Relaxed structures: Sr2OF2

In Sr2OF2, every Sr atom was replaced by Ca or Pb. Each began in the structure of Sr2OF2, and the atoms and the lattice relaxed within its symmetry.

Ca2OF2 (Cmmm), unstable to distortion according to a learned potential, relaxed in PBEsol (Quantum ESPRESSO):
{"group": "Cmmm", "cell": {"a": 3.47, "b": 13.743, "c": 3.016}, "sites": [["Ca", "4j", 0, 0.3841, 0.5], ["F", "4i", 0, 0.1702, 0], ["O", "2b", 0, 0.5, 0]]}

Pb2OF2 (Cmmm), unstable to distortion according to a learned potential, relaxed in r2SCAN (VASP):
{"group": "Cmmm", "cell": {"a": 4.057, "b": 13.587, "c": 3.229}, "sites": [["F", "4i", 0, 0.1637, 0], ["O", "2b", 0, 0.5, 0], ["Pb", "4j", 0, 0.3726, 0.5]]}

Pb2OF2 (Cmmm), unstable to distortion according to a learned potential, relaxed in PBEsol (Quantum ESPRESSO):
{"group": "Cmmm", "cell": {"a": 4.027, "b": 13.552, "c": 3.206}, "sites": [["F", "4i", 0, 0.1642, 0], ["O", "2b", 0, 0.5, 0], ["Pb", "4j", 0, 0.3728, 0.5]]}

Ca2OF2 (Cmmm), held on the lattice of Sr2OF2, relaxed in r2SCAN (VASP):
{"group": "Cmmm", "cell": {"a": 3.909, "b": 13.478, "c": 3.217}, "sites": [["Ca", "4j", 0, 0.3809, 0.5], ["F", "4i", 0, 0.1732, 0], ["O", "2b", 0, 0.5, 0]]}

Ca2OF2 (Cmmm), held on the lattice of Sr2OF2, relaxed in PBEsol (Quantum ESPRESSO):
{"group": "Cmmm", "cell": {"a": 3.857, "b": 13.53, "c": 3.194}, "sites": [["Ca", "4j", 0, 0.383, 0.5], ["F", "4i", 0, 0.1699, 0], ["O", "2b", 0, 0.5, 0]]}
